Relaxed structures: I4/mmm In(101) on P63/mmc LiNbO2(0001)

3 cells of In(101) on 4 of LiNbO2(0001), with [10-1] along [11-20]; the film is strained by +1.1% and +0.5% in the plane and −1.2% along its normal. The learned potential PET-MAD placed the film on the substrate, for up to three pairs of terminations. DFT then relaxed up to 6 Å on each side of the interface, with the rest of the substrate held and the rest of the film rigid, and the same atoms of each slab alone.

The interface (In15Li16Nb16O32), relaxed in r2SCAN+rVV10:
79
Lattice="-5.7923 0 0 2.8962 -5.0163 0 0 0 46.08" pbc="T T F"
Li -2.852 -4.994 6.538
Li -4.3 -2.486 6.538
O -1.467 -4.193 7.445
O 1.478 -4.165 7.371
O -2.915 -1.685 7.445
O 0.03 -1.656 7.371
Nb -0.01 -3.351 8.696
Nb -1.458 -0.843 8.696
Nb -2.883 -3.339 8.758
Nb -4.331 -0.831 8.758
O 1.436 -4.187 10.034
O -0.012 -1.679 10.034
O -1.431 -4.172 10.07
O -2.88 -1.664 10.07
Li 0.013 -5.011 11.302
Li -1.435 -2.503 11.302
Li 1.448 -2.514 11.309
Li 0 -0.006 11.309
O -2.896 -3.344 12.573
O 0 -3.344 12.573
O -4.344 -0.836 12.573
O -1.448 -0.836 12.573
Nb -1.448 -4.18 13.896
Nb 1.448 -4.18 13.896
Nb -2.896 -1.672 13.896
Nb 0 -1.672 13.896
O -2.896 -3.344 15.22
O 0 -3.344 15.22
O -4.344 -0.836 15.22
O -1.448 -0.836 15.22
Li -1.448 -2.508 16.488
Li 1.448 -2.508 16.488
Li -2.896 0 16.488
Li 0 0 16.488
O -1.448 -4.18 17.756
O 1.448 -4.18 17.756
O -2.896 -1.672 17.756
O 0 -1.672 17.756
Nb -2.896 -3.344 19.079
Nb 0 -3.344 19.079
Nb -4.344 -0.836 19.079
Nb -1.448 -0.836 19.079
O -1.448 -4.18 20.403
O 1.448 -4.18 20.403
O -2.896 -1.672 20.403
O 0 -1.672 20.403
Li 0.008 -5.013 21.679
Li -1.44 -2.505 21.679
Li 1.44 -2.514 21.682
Li -0.007 -0.006 21.682
O -2.905 -3.352 22.934
O -4.354 -0.844 22.934
O 0.01 -3.341 22.955
O -1.438 -0.833 22.955
Nb -1.456 -4.187 24.242
Nb -2.904 -1.678 24.241
Nb 1.456 -4.178 24.292
Nb 0.008 -1.67 24.291
O -2.865 -3.327 25.521
O -4.312 -0.822 25.52
O -0.036 -3.369 25.58
O -1.486 -0.861 25.581
Li -1.47 -2.532 26.625
Li -2.927 -0.018 26.625
In -3.909 -2.291 28.808
In -0.895 -0.536 28.989
In -0.986 -3.925 29.24
In 1.059 -3.872 31.724
In -1.909 -2.177 31.738
In -4.795 -0.599 31.738
In -2.818 -3.834 34.375
In 0.078 -2.162 34.375
In -2.818 -0.49 34.375
In -0.902 -3.838 36.967
In -3.798 -2.166 36.967
In -0.902 -0.494 36.967
In 1.009 -3.835 39.653
In -1.887 -2.163 39.653
In -4.783 -0.491 39.653

The strained slab of I4/mmm In(101) alone (In15), relaxed in r2SCAN+rVV10:
15
Lattice="-5.7923 0 0 2.8962 -5.0163 0 0 0 24" pbc="T T F"
In -0.857 -3.915 6.586
In -3.754 -2.243 6.587
In -0.858 -0.571 6.586
In 0.997 -4.008 9.345
In -1.899 -2.335 9.344
In -4.795 -0.663 9.345
In -2.833 -3.937 11.987
In 0.063 -2.265 11.987
In -2.833 -0.593 11.987
In -0.917 -3.941 14.579
In -3.813 -2.268 14.579
In -0.917 -0.596 14.579
In 0.994 -3.938 17.265
In -1.902 -2.266 17.265
In -4.798 -0.594 17.265
